Relaxed structures from a DFT study of gaseous MgCl(NHMe); name: chloro(methylamido)magnesium

They can include metastable forms and fragments. An ion may have rearranged or come apart. Learned potentials proposed many of the starting structures.

The neutral form of MgCl(NHMe) (1 C, 1 Cl, 4 H, 1 Mg and 1 N atoms, singlet), relaxed in ωB97X-D3(BJ):
8
pbc="F F F"
Mg -1.325 0.96 -0.849
Cl -3.284 1.809 -1.301
C 0.706 -0.664 0.661
N 0.356 0.221 -0.443
H -0.179 -0.889 1.267
H 1.104 -1.63 0.322
H 1.446 -0.223 1.342
H 1.177 0.415 -0.999

The cation of MgCl(NHMe) (1 C, 1 Cl, 4 H, 1 Mg and 1 N atoms, charge +1, doublet), relaxed in ωB97X-D3(BJ):
8
pbc="F F F"
Mg -1.478 0.611 -1.151
Cl -3.486 1.079 -1.665
C 0.736 -0.399 0.829
N 0.398 0.109 -0.466
H -0.139 -0.52 1.466
H 1.265 -1.358 0.719
H 1.464 0.277 1.306
H 1.24 0.201 -1.039

The anion of MgCl(NHMe) (1 C, 1 Cl, 4 H, 1 Mg and 1 N atoms, charge -1, doublet), relaxed in ωB97X-D3(BJ):
8
pbc="F F F"
Mg -0.013 -1.664 1.308
Cl -0.415 -3.14 -0.435
C 0.022 0.798 -0.505
N 0.135 0.217 0.817
H 0.935 1.321 -0.845
H -0.807 1.523 -0.607
H -0.169 0.005 -1.237
H 0.312 0.939 1.503

The neutral form of Mg(NHMe) (1 C, 4 H, 1 Mg and 1 N atoms, doublet), relaxed in ωB97X-D3(BJ):
7
pbc="F F F"
Mg 0.551 -0.8 2.221
C 0.157 0.317 -0.568
N -0.351 -0.401 0.591
H 0.165 -0.292 -1.483
H 1.194 0.629 -0.396
H -0.409 1.233 -0.79
H -1.307 -0.686 0.425

The cation of Mg(NHMe) (1 C, 4 H, 1 Mg and 1 N atoms, charge +1, singlet), relaxed in ωB97X-D3(BJ):
7
pbc="F F F"
Mg 0.607 -0.73 2.164
C 0.145 0.318 -0.584
N -0.317 -0.385 0.621
H 0.156 -0.345 -1.453
H 1.162 0.694 -0.447
H -0.493 1.178 -0.806
H -1.261 -0.73 0.506

The anion of Mg(NHMe) (1 C, 4 H, 1 Mg and 1 N atoms, charge -1, singlet), relaxed in ωB97X-D3(BJ):
7
pbc="F F F"
Mg 0.58 -0.825 2.291
C 0.144 0.317 -0.575
N -0.347 -0.399 0.582
H 0.162 -0.278 -1.508
H 1.183 0.632 -0.4
H -0.415 1.243 -0.812
H -1.306 -0.69 0.421
